Relaxed structures from a DFT study of cod adsorbed on Al-terminated θ-CuAl2(001)

They can include metastable forms and reference structures, such as a clean host or a free molecule. Learned potentials proposed many of the starting structures, and made any amorphous part.

A slab (Al64C8Cu24H12), relaxed in rev-vdW-DF2 with the first 48 atoms held:
108
Lattice="12.0884 0 0 0 12.0884 0 0 0 25" pbc="T T F"
Al 3.979 0.957 6
Al 10.023 0.957 6
Al 0.957 2.065 6
Al 7.001 2.065 6
Al 5.088 3.979 6
Al 11.132 3.979 6
Al 2.065 5.088 6
Al 8.11 5.088 6
Al 3.979 7.001 6
Al 10.023 7.001 6
Al 0.957 8.11 6
Al 7.001 8.11 6
Al 5.088 10.023 6
Al 11.132 10.023 6
Al 2.065 11.132 6
Al 8.11 11.132 6
Cu 0 0 7.218
Cu 6.044 0 7.218
Cu 3.022 3.022 7.218
Cu 9.066 3.022 7.218
Cu 0 6.044 7.218
Cu 6.044 6.044 7.218
Cu 3.022 9.066 7.218
Cu 9.066 9.066 7.218
Al 2.065 0.957 8.435
Al 8.11 0.957 8.435
Al 5.088 2.065 8.435
Al 11.132 2.065 8.435
Al 0.957 3.979 8.435
Al 7.001 3.979 8.435
Al 3.979 5.088 8.435
Al 10.023 5.088 8.435
Al 2.065 7.001 8.435
Al 8.11 7.001 8.435
Al 5.088 8.11 8.435
Al 11.132 8.11 8.435
Al 0.957 10.023 8.435
Al 7.001 10.023 8.435
Al 3.979 11.132 8.435
Al 10.023 11.132 8.435
Cu 0 0 9.653
Cu 6.044 0 9.653
Cu 3.022 3.022 9.653
Cu 9.066 3.022 9.653
Cu 0 6.044 9.653
Cu 6.044 6.044 9.653
Cu 3.022 9.066 9.653
Cu 9.066 9.066 9.653
Al 3.97 0.945 10.824
Al 0.941 2.052 10.793
Al 7.013 2.055 10.822
Al 11.137 3.941 10.787
Al 5.098 3.965 10.795
Al 8.122 5.106 10.794
Al 10.011 6.983 10.795
Al 0.945 8.124 10.795
Al 6.996 8.147 10.788
Al 5.103 10.036 10.792
Al 11.119 10.035 10.824
Al 2.074 11.144 10.824
Al 2.063 5.077 10.859
Al 3.98 7.011 10.858
Al 10.017 0.96 10.975
Al 8.116 11.128 10.974
Cu 2.993 3.023 12.132
Cu 9.077 3.032 12.092
Cu 0.007 5.982 12.124
Cu 6.037 6.107 12.124
Cu 3.05 9.065 12.131
Cu 9.055 9.057 12.094
Cu 12.085 0.021 12.155
Cu 6.047 12.068 12.153
Al 0.72 3.712 13.047
Al 5.323 8.377 13.047
Al 2.088 0.933 13.131
Al 5.107 2.128 13.082
Al 6.958 4.008 13.053
Al 3.955 5.119 13.112
Al 9.982 5.094 13.104
Al 2.089 6.969 13.112
Al 8.15 6.994 13.104
Al 11.174 8.082 13.053
Al 0.937 9.961 13.082
Al 3.959 11.153 13.133
Al 8.007 1.035 13.207
Al 10.129 11.05 13.214
Al 10.914 1.877 13.621
Al 7.216 10.214 13.62
H 8.025 2.517 15.04
C 8.414 1.48 15.138
H 10.1 9.578 15.057
C 9.711 10.615 15.147
C 9.927 1.63 15.419
C 8.196 10.467 15.421
H 6.45 0.977 15.772
H 10.09 2.654 15.817
H 8.031 9.444 15.822
H 11.671 11.12 15.793
C 7.476 0.819 16.158
C 10.642 11.28 16.17
C 10.481 0.69 16.498
C 7.636 11.412 16.493
H 11.469 1.067 16.815
H 6.647 11.035 16.806
H 7.513 1.385 17.111
H 10.599 10.72 17.125
H 9.836 0.794 17.389
H 8.276 11.311 17.387

A slab (Al64C8Cu24H12), relaxed in rev-vdW-DF2 with the first 48 atoms held:
108
Lattice="12.0884 0 0 0 12.0884 0 0 0 25" pbc="T T F"
Al 3.979 0.957 6
Al 10.023 0.957 6
Al 0.957 2.065 6
Al 7.001 2.065 6
Al 5.088 3.979 6
Al 11.132 3.979 6
Al 2.065 5.088 6
Al 8.11 5.088 6
Al 3.979 7.001 6
Al 10.023 7.001 6
Al 0.957 8.11 6
Al 7.001 8.11 6
Al 5.088 10.023 6
Al 11.132 10.023 6
Al 2.065 11.132 6
Al 8.11 11.132 6
Cu 0 0 7.218
Cu 6.044 0 7.218
Cu 3.022 3.022 7.218
Cu 9.066 3.022 7.218
Cu 0 6.044 7.218
Cu 6.044 6.044 7.218
Cu 3.022 9.066 7.218
Cu 9.066 9.066 7.218
Al 2.065 0.957 8.435
Al 8.11 0.957 8.435
Al 5.088 2.065 8.435
Al 11.132 2.065 8.435
Al 0.957 3.979 8.435
Al 7.001 3.979 8.435
Al 3.979 5.088 8.435
Al 10.023 5.088 8.435
Al 2.065 7.001 8.435
Al 8.11 7.001 8.435
Al 5.088 8.11 8.435
Al 11.132 8.11 8.435
Al 0.957 10.023 8.435
Al 7.001 10.023 8.435
Al 3.979 11.132 8.435
Al 10.023 11.132 8.435
Cu 0 0 9.653
Cu 6.044 0 9.653
Cu 3.022 3.022 9.653
Cu 9.066 3.022 9.653
Cu 0 6.044 9.653
Cu 6.044 6.044 9.653
Cu 3.022 9.066 9.653
Cu 9.066 9.066 9.653
Al 3.966 0.942 10.809
Al 10.006 0.949 10.808
Al 0.92 2.101 10.814
Al 6.985 2.066 10.818
Al 5.089 3.961 10.817
Al 11.108 4.002 10.82
Al 2.075 5.106 10.804
Al 3.971 6.984 10.807
Al 0.957 8.127 10.815
Al 7.024 8.087 10.82
Al 5.125 9.987 10.815
Al 11.149 10.023 10.815
Al 2.079 11.146 10.809
Al 8.127 11.138 10.808
Al 8.135 5.112 10.894
Al 9.997 6.974 10.894
Cu 12.085 0.023 12.121
Cu 3.001 3.023 12.119
Cu 9.042 3.032 12.125
Cu 6.047 6.018 12.121
Cu 12.083 6.069 12.121
Cu 3.047 9.064 12.119
Cu 9.093 9.058 12.12
Cu 6.05 12.064 12.12
Al 2.096 0.926 13.091
Al 8.134 0.919 13.11
Al 5.043 2.017 13.137
Al 11.141 2.091 13.097
Al 6.88 3.859 13.066
Al 0.931 3.965 13.085
Al 3.939 5.11 13.107
Al 2.101 6.983 13.108
Al 5.122 8.121 13.091
Al 11.258 8.233 13.058
Al 6.996 9.99 13.098
Al 1.008 10.071 13.139
Al 3.952 11.161 13.091
Al 10.003 11.164 13.111
Al 10.233 4.882 13.305
Al 7.937 7.163 13.271
C 9.638 5.487 15.146
C 8.575 6.615 15.115
H 9.074 7.549 15.442
H 9.166 4.562 15.538
H 6.742 5.545 15.63
H 11.319 6.765 15.653
H 11.672 5.043 15.777
C 10.891 5.799 15.988
C 7.353 6.385 16.018
H 6.7 7.277 15.974
C 10.707 5.838 17.525
C 7.682 6.081 17.503
H 8.14 5.081 17.565
H 10.227 4.893 17.833
H 11.712 5.837 17.98
H 6.735 6.035 18.064
C 9.936 7.017 18.054
C 8.599 7.108 18.087
H 10.528 7.857 18.433
H 8.141 8.021 18.483

A slab (Al64C8Cu24H12), relaxed in rev-vdW-DF2 with the first 48 atoms held:
108
Lattice="12.0884 0 0 0 12.0884 0 0 0 25" pbc="T T F"
Al 3.979 0.957 6
Al 10.023 0.957 6
Al 0.957 2.065 6
Al 7.001 2.065 6
Al 5.088 3.979 6
Al 11.132 3.979 6
Al 2.065 5.088 6
Al 8.11 5.088 6
Al 3.979 7.001 6
Al 10.023 7.001 6
Al 0.957 8.11 6
Al 7.001 8.11 6
Al 5.088 10.023 6
Al 11.132 10.023 6
Al 2.065 11.132 6
Al 8.11 11.132 6
Cu 0 0 7.218
Cu 6.044 0 7.218
Cu 3.022 3.022 7.218
Cu 9.066 3.022 7.218
Cu 0 6.044 7.218
Cu 6.044 6.044 7.218
Cu 3.022 9.066 7.218
Cu 9.066 9.066 7.218
Al 2.065 0.957 8.435
Al 8.11 0.957 8.435
Al 5.088 2.065 8.435
Al 11.132 2.065 8.435
Al 0.957 3.979 8.435
Al 7.001 3.979 8.435
Al 3.979 5.088 8.435
Al 10.023 5.088 8.435
Al 2.065 7.001 8.435
Al 8.11 7.001 8.435
Al 5.088 8.11 8.435
Al 11.132 8.11 8.435
Al 0.957 10.023 8.435
Al 7.001 10.023 8.435
Al 3.979 11.132 8.435
Al 10.023 11.132 8.435
Cu 0 0 9.653
Cu 6.044 0 9.653
Cu 3.022 3.022 9.653
Cu 9.066 3.022 9.653
Cu 0 6.044 9.653
Cu 6.044 6.044 9.653
Cu 3.022 9.066 9.653
Cu 9.066 9.066 9.653
Al 3.962 0.938 10.8
Al 10.014 0.914 10.802
Al 0.947 2.076 10.794
Al 6.995 2.06 10.847
Al 11.145 3.952 10.789
Al 2.069 5.125 10.801
Al 8.122 5.106 10.795
Al 3.961 7.014 10.801
Al 10.04 7.02 10.824
Al 6.998 8.126 10.824
Al 5.095 10.008 10.824
Al 2.048 11.114 10.831
Al 8.127 11.115 10.808
Al 5.086 3.991 10.857
Al 0.938 8.106 10.944
Al 11.145 10.015 10.952
Cu 9.055 2.971 12.117
Cu 3.032 3.07 12.122
Cu 6.023 6.049 12.131
Cu 12.077 6.025 12.089
Cu 3.004 9.048 12.149
Cu 0 12.087 12.087
Cu 6.049 12.082 12.125
Cu 9.109 9.07 12.165
Al 8.269 0.751 13.05
Al 9.973 5.048 13.048
Al 3.772 5.326 13.047
Al 2.103 0.975 13.065
Al 5.117 2.096 13.107
Al 11.164 2.063 13.102
Al 6.974 3.948 13.109
Al 0.916 3.953 13.093
Al 8.117 6.945 13.09
Al 5.117 8.147 13.124
Al 7 10.009 13.134
Al 3.944 11.176 13.097
Al 1.028 10.066 13.243
Al 10.891 7.815 13.412
Al 1.85 7.151 13.499
Al 10.185 11.022 13.497
H 0.779 11.517 15.044
C 0.441 10.465 15.153
C 1.013 7.412 15.349
C 11.556 7.458 15.317
C 10.998 10.607 15.325
H 11.224 6.403 15.352
H 9.264 9.264 15.494
H 1.304 6.41 15.729
H 10.829 11.563 15.858
H 2.817 8.381 16.015
C 10.167 9.531 16.082
C 1.742 8.411 16.272
C 1.286 9.893 16.305
H 2.2 10.508 16.369
C 10.84 8.205 16.457
H 10.041 7.551 16.849
H 9.768 9.983 17.006
H 0.742 10.083 17.248
H 1.695 8.03 17.309
H 11.533 8.353 17.3

A slab (Al64C8Cu24H12), relaxed in rev-vdW-DF2 with the first 48 atoms held:
108
Lattice="12.0884 0 0 0 12.0884 0 0 0 25" pbc="T T F"
Al 3.979 0.957 6
Al 10.023 0.957 6
Al 0.957 2.065 6
Al 7.001 2.065 6
Al 5.088 3.979 6
Al 11.132 3.979 6
Al 2.065 5.088 6
Al 8.11 5.088 6
Al 3.979 7.001 6
Al 10.023 7.001 6
Al 0.957 8.11 6
Al 7.001 8.11 6
Al 5.088 10.023 6
Al 11.132 10.023 6
Al 2.065 11.132 6
Al 8.11 11.132 6
Cu 0 0 7.218
Cu 6.044 0 7.218
Cu 3.022 3.022 7.218
Cu 9.066 3.022 7.218
Cu 0 6.044 7.218
Cu 6.044 6.044 7.218
Cu 3.022 9.066 7.218
Cu 9.066 9.066 7.218
Al 2.065 0.957 8.435
Al 8.11 0.957 8.435
Al 5.088 2.065 8.435
Al 11.132 2.065 8.435
Al 0.957 3.979 8.435
Al 7.001 3.979 8.435
Al 3.979 5.088 8.435
Al 10.023 5.088 8.435
Al 2.065 7.001 8.435
Al 8.11 7.001 8.435
Al 5.088 8.11 8.435
Al 11.132 8.11 8.435
Al 0.957 10.023 8.435
Al 7.001 10.023 8.435
Al 3.979 11.132 8.435
Al 10.023 11.132 8.435
Cu 0 0 9.653
Cu 6.044 0 9.653
Cu 3.022 3.022 9.653
Cu 9.066 3.022 9.653
Cu 0 6.044 9.653
Cu 6.044 6.044 9.653
Cu 3.022 9.066 9.653
Cu 9.066 9.066 9.653
Al 10.022 0.936 10.81
Al 4.008 0.986 10.825
Al 0.945 2.083 10.802
Al 11.138 3.963 10.805
Al 2.063 5.103 10.817
Al 8.089 5.068 10.819
Al 3.96 6.999 10.818
Al 9.987 6.964 10.814
Al 0.941 8.123 10.809
Al 6.983 8.116 10.812
Al 5.106 10.016 10.808
Al 11.144 10.008 10.81
Al 8.125 11.13 10.816
Al 2.104 11.171 10.814
Al 6.974 2.09 10.893
Al 5.105 3.952 10.889
Cu 0.015 0.001 12.119
Cu 6.066 0.015 12.137
Cu 3.023 3.04 12.12
Cu 9.063 2.997 12.11
Cu 6.011 6.039 12.13
Cu 12.062 6.037 12.119
Cu 9.062 9.038 12.118
Cu 3.02 9.086 12.119
Al 8.241 0.828 13.053
Al 2.071 0.942 13.09
Al 11.156 2.084 13.113
Al 0.915 3.953 13.108
Al 9.982 5.091 13.094
Al 3.85 5.205 13.065
Al 2.012 7.045 13.138
Al 8.119 6.957 13.096
Al 11.157 8.133 13.092
Al 5.108 8.155 13.108
Al 0.921 9.99 13.091
Al 6.986 9.986 13.109
Al 3.961 11.142 13.093
Al 10.07 11.072 13.145
Al 7.084 4.083 13.206
Al 4.792 1.774 13.372
H 7.47 2.51 15.047
C 6.676 3.289 15.023
C 5.315 2.583 15.148
H 4.527 3.36 15.261
H 6.687 0.208 15.627
H 8.008 4.741 15.924
H 4.295 0.915 16.102
C 7.009 4.308 16.122
H 6.293 5.151 16.08
C 5.155 1.575 16.32
C 6.366 0.674 16.584
H 6.034 11.903 17.197
C 7.587 1.249 17.253
H 4.88 2.093 17.253
H 8.373 0.5 17.415
C 7.008 3.729 17.561
C 7.854 2.49 17.689
H 5.972 3.543 17.872
H 8.838 2.639 18.148
H 7.395 4.503 18.241

A slab (Al64C8Cu24H12), relaxed in rev-vdW-DF2 with the first 48 atoms held:
108
Lattice="12.0884 0 0 0 12.0884 0 0 0 25" pbc="T T F"
Al 3.979 0.957 6
Al 10.023 0.957 6
Al 0.957 2.065 6
Al 7.001 2.065 6
Al 5.088 3.979 6
Al 11.132 3.979 6
Al 2.065 5.088 6
Al 8.11 5.088 6
Al 3.979 7.001 6
Al 10.023 7.001 6
Al 0.957 8.11 6
Al 7.001 8.11 6
Al 5.088 10.023 6
Al 11.132 10.023 6
Al 2.065 11.132 6
Al 8.11 11.132 6
Cu 0 0 7.218
Cu 6.044 0 7.218
Cu 3.022 3.022 7.218
Cu 9.066 3.022 7.218
Cu 0 6.044 7.218
Cu 6.044 6.044 7.218
Cu 3.022 9.066 7.218
Cu 9.066 9.066 7.218
Al 2.065 0.957 8.435
Al 8.11 0.957 8.435
Al 5.088 2.065 8.435
Al 11.132 2.065 8.435
Al 0.957 3.979 8.435
Al 7.001 3.979 8.435
Al 3.979 5.088 8.435
Al 10.023 5.088 8.435
Al 2.065 7.001 8.435
Al 8.11 7.001 8.435
Al 5.088 8.11 8.435
Al 11.132 8.11 8.435
Al 0.957 10.023 8.435
Al 7.001 10.023 8.435
Al 3.979 11.132 8.435
Al 10.023 11.132 8.435
Cu 0 0 9.653
Cu 6.044 0 9.653
Cu 3.022 3.022 9.653
Cu 9.066 3.022 9.653
Cu 0 6.044 9.653
Cu 6.044 6.044 9.653
Cu 3.022 9.066 9.653
Cu 9.066 9.066 9.653
Al 3.943 0.92 10.814
Al 10.005 0.953 10.819
Al 0.94 2.07 10.814
Al 6.985 2.079 10.81
Al 5.1 3.964 10.81
Al 11.151 3.972 10.808
Al 2.079 5.086 10.815
Al 8.148 5.127 10.813
Al 3.977 6.979 10.809
Al 10.052 7.032 10.828
Al 6.988 8.127 10.801
Al 5.094 10.007 10.805
Al 2.046 11.113 10.821
Al 8.107 11.146 10.817
Al 0.931 8.132 10.89
Al 11.148 9.995 10.886
Cu 3.017 2.993 12.117
Cu 9.064 3.04 12.119
Cu 6.056 6.043 12.118
Cu 0.018 6.064 12.14
Cu 3.021 9.041 12.107
Cu 9.064 9.082 12.12
Cu 6.018 12.082 12.118
Cu 12.056 12.079 12.134
Al 2.075 0.91 13.098
Al 8.058 0.998 13.137
Al 5.112 2.088 13.092
Al 11.155 2.112 13.107
Al 0.943 3.944 13.109
Al 6.965 3.945 13.091
Al 4.024 5.025 13.145
Al 10.002 5.094 13.092
Al 2.197 6.872 13.051
Al 8.104 6.984 13.09
Al 5.11 8.126 13.114
Al 6.957 9.997 13.108
Al 3.936 11.134 13.093
Al 9.895 11.245 13.067
Al 1.017 10.098 13.188
Al 10.803 7.797 13.392
H 1.397 8.443 14.958
C 0.644 9.262 14.997
C 11.348 8.615 15.158
H 10.59 9.421 15.268
H 0.413 6.113 15.577
H 2.09 10.624 15.857
C 1.091 10.219 16.11
H 10.237 7.054 16.177
H 0.409 11.09 16.154
C 11.165 7.632 16.345
C 0.213 6.622 16.544
C 1.533 7.082 17.104
H 11.934 5.81 17.201
H 2.268 6.27 17.174
H 10.99 8.177 17.286
C 1.937 8.286 17.541
C 1.176 9.584 17.525
H 2.968 8.348 17.906
H 0.162 9.457 17.925
H 1.676 10.305 18.192
